Relaxed structures: Fm-3m TiN(100) on I-42m Cu2CdSnTe4(001)

4 cells of TiN(100) on 1 of Cu2CdSnTe4(001), with [01-1] along [100]; the film is strained by +3.8% and +3.8% in the plane and −1.3% along its normal. The learned potential PET-MAD placed the film on the substrate, for up to three pairs of terminations. DFT then relaxed up to 6 Å on each side of the interface, with the rest of the substrate held and the rest of the film rigid, and the same atoms of each slab alone.

The interface (4 Cd, 8 Cu, 24 N, 4 Sn, 16 Te and 24 Ti atoms), relaxed in r2SCAN+rVV10:
80
Lattice="6.2137 0 0 0 6.2137 0 0 0 50.4" pbc="T T F"
Cu 3.115 0.028 7.505
Te 4.884 1.679 7.499
Te 1.371 4.562 7.499
Cd 3.104 3.095 9.207
Sn 6.209 6.207 9.279
Te 1.55 1.54 11.016
Te 4.655 4.668 11.015
Cu 3.107 0 12.342
Cu 0 3.107 12.342
Te 4.648 1.566 13.676
Te 1.566 4.648 13.676
Cd 0 0 15.43
Sn 3.107 3.107 15.43
Te 1.566 1.566 17.184
Te 4.648 4.648 17.184
Cu 3.107 0 18.518
Cu 0 3.107 18.518
Te 4.673 1.541 19.852
Te 1.541 4.673 19.852
Sn 0 0 21.605
Cd 3.107 3.107 21.605
Te 1.541 1.541 23.359
Te 4.673 4.673 23.359
Cu 3.107 0 24.693
Cu 0 3.107 24.693
Te 4.638 1.578 26.014
Te 1.573 4.637 26.015
Cd 6.205 6.207 27.696
Sn 3.1 3.102 27.837
Te 1.563 1.436 29.548
Te 4.606 4.797 29.545
Cu 6.195 3.121 30.572
N 3.094 0.014 32.509
N 6.199 0.013 32.503
Ti 1.573 1.572 32.533
N 3.094 3.12 32.495
N 6.2 3.121 32.501
Ti 4.614 4.669 32.534
Ti 4.604 1.499 32.593
Ti 1.582 4.742 32.593
N 1.538 1.568 34.545
N 4.647 1.563 34.546
N 1.54 4.678 34.546
N 4.648 4.672 34.545
Ti 3.093 0.014 34.597
Ti 6.201 0.014 34.569
Ti 3.091 3.12 34.572
Ti 6.202 3.12 34.559
Ti 1.543 1.58 36.636
Ti 4.652 1.568 36.632
Ti 1.535 4.674 36.632
Ti 4.644 4.661 36.636
N 3.094 0.014 36.671
N 6.2 0.014 36.664
N 3.094 3.121 36.665
N 6.201 3.121 36.654
Ti 3.092 0.014 38.739
Ti 6.199 0.014 38.739
N 1.543 1.567 38.719
N 4.65 1.567 38.719
Ti 3.092 3.121 38.739
Ti 6.199 3.121 38.739
N 1.543 4.674 38.719
N 4.65 4.674 38.719
N 3.096 0.013 40.82
N 6.203 0.013 40.82
Ti 1.541 1.566 40.8
Ti 4.648 1.566 40.8
N 3.096 3.12 40.82
N 6.203 3.12 40.82
Ti 1.541 4.673 40.8
Ti 4.648 4.673 40.8
Ti 3.096 0.012 42.765
Ti 6.203 0.012 42.765
Ti 3.096 3.119 42.765
Ti 6.203 3.119 42.765
N 1.546 1.568 42.914
N 4.652 1.568 42.914
N 1.546 4.675 42.914
N 4.652 4.675 42.914

The slab of I-42m Cu2CdSnTe4(001) alone (4 Cd, 8 Cu, 4 Sn and 16 Te atoms), relaxed in r2SCAN+rVV10:
32
Lattice="6.2137 0 0 0 6.2137 0 0 0 35.84" pbc="T T F"
Cu 3.115 0.028 6.909
Te 4.884 1.679 6.902
Te 1.371 4.562 6.902
Cd 3.104 3.095 8.61
Sn 6.209 6.207 8.682
Te 1.55 1.54 10.419
Te 4.655 4.668 10.418
Cu 3.107 0 11.745
Cu 0 3.107 11.745
Te 4.648 1.566 13.079
Te 1.566 4.648 13.079
Cd 0 0 14.833
Sn 3.107 3.107 14.833
Te 1.566 1.566 16.587
Te 4.648 4.648 16.587
Cu 3.107 0 17.921
Cu 0 3.107 17.921
Te 4.673 1.541 19.255
Te 1.541 4.673 19.255
Sn 0 0 21.008
Cd 3.107 3.107 21.008
Te 1.541 1.541 22.762
Te 4.673 4.673 22.762
Cu 3.107 0 24.096
Cu 0 3.107 24.096
Te 4.665 1.56 25.421
Te 1.55 4.652 25.422
Cd 0.001 0 27.227
Sn 3.108 3.106 27.154
Te 1.752 1.446 28.947
Cu 0 3.107 28.936
Te 4.462 4.769 28.947

The strained slab of Fm-3m TiN(100) alone (24 N and 24 Ti atoms), relaxed in r2SCAN+rVV10:
48
Lattice="6.2137 0 0 0 6.2137 0 0 0 24" pbc="T T F"
N 3.097 0.016 6.77
N 6.204 0.016 6.77
N 3.097 3.123 6.77
N 6.204 3.123 6.77
Ti 1.543 1.569 6.914
Ti 4.65 1.569 6.914
Ti 1.543 4.676 6.914
Ti 4.65 4.676 6.914
Ti 3.097 0.016 8.893
Ti 6.203 0.016 8.893
N 1.543 1.569 8.863
N 4.65 1.569 8.863
Ti 3.097 3.123 8.893
Ti 6.203 3.123 8.893
N 1.543 4.676 8.863
N 4.65 4.676 8.863
Ti 1.543 1.569 10.943
Ti 4.65 1.569 10.943
Ti 1.543 4.676 10.943
Ti 4.65 4.676 10.943
N 3.097 0.016 10.979
N 6.204 0.016 10.979
N 3.097 3.123 10.979
N 6.204 3.123 10.979
N 1.545 1.57 13.03
N 4.652 1.57 13.03
N 1.545 4.676 13.03
N 4.652 4.676 13.03
Ti 3.095 0.017 13.05
Ti 6.202 0.017 13.05
Ti 3.095 3.123 13.05
Ti 6.202 3.123 13.05
N 3.099 0.016 15.131
N 6.206 0.016 15.131
Ti 1.544 1.568 15.111
Ti 4.651 1.568 15.111
N 3.099 3.123 15.131
N 6.206 3.123 15.131
Ti 1.544 4.675 15.111
Ti 4.651 4.675 15.111
Ti 3.099 0.015 17.076
Ti 6.206 0.015 17.076
Ti 3.099 3.121 17.076
Ti 6.206 3.121 17.076
N 1.548 1.57 17.225
N 4.655 1.57 17.225
N 1.548 4.677 17.225
N 4.655 4.677 17.225
